Relaxed structures: P-3m1 Ge2Sb2Te5(0001) on R-3m GeSb2Te4(0001)

1 cell of Ge2Sb2Te5(0001) on 1 of GeSb2Te4(0001), with [1-210] along [1-210]; the film is strained by +0.4% and +0.4% in the plane and −0.2% along its normal. The learned potential PET-MAD placed the film on the substrate, for up to three pairs of terminations. DFT then relaxed up to 6 Å on each side of the interface, with the rest of the substrate held and the rest of the film rigid, and the same atoms of each slab alone.

The strained slab of P-3m1 Ge2Sb2Te5(0001) alone (4 Ge, 4 Sb and 10 Te atoms), relaxed in r2SCAN+rVV10:
18
Lattice="4.2598 0 0 -2.1299 3.6891 0 0 0 44.8" pbc="T T F"
Te 2.093 3.687 6.665
Sb 0.003 2.434 8.362
Te 2.095 1.226 10.366
Ge 2.117 3.671 12.039
Te -0.013 2.442 13.755
Ge 2.117 1.212 15.47
Te 2.117 3.671 17.126
Sb -0.013 2.442 19.15
Te 2.117 1.212 20.846
Te 2.117 3.671 23.957
Sb -0.013 2.442 25.653
Te 2.117 1.212 27.677
Ge 2.117 3.671 29.332
Te -0.013 2.442 31.048
Ge 2.117 1.212 32.764
Te 2.117 3.674 34.418
Sb -0.013 2.448 36.426
Te 2.117 1.215 38.125
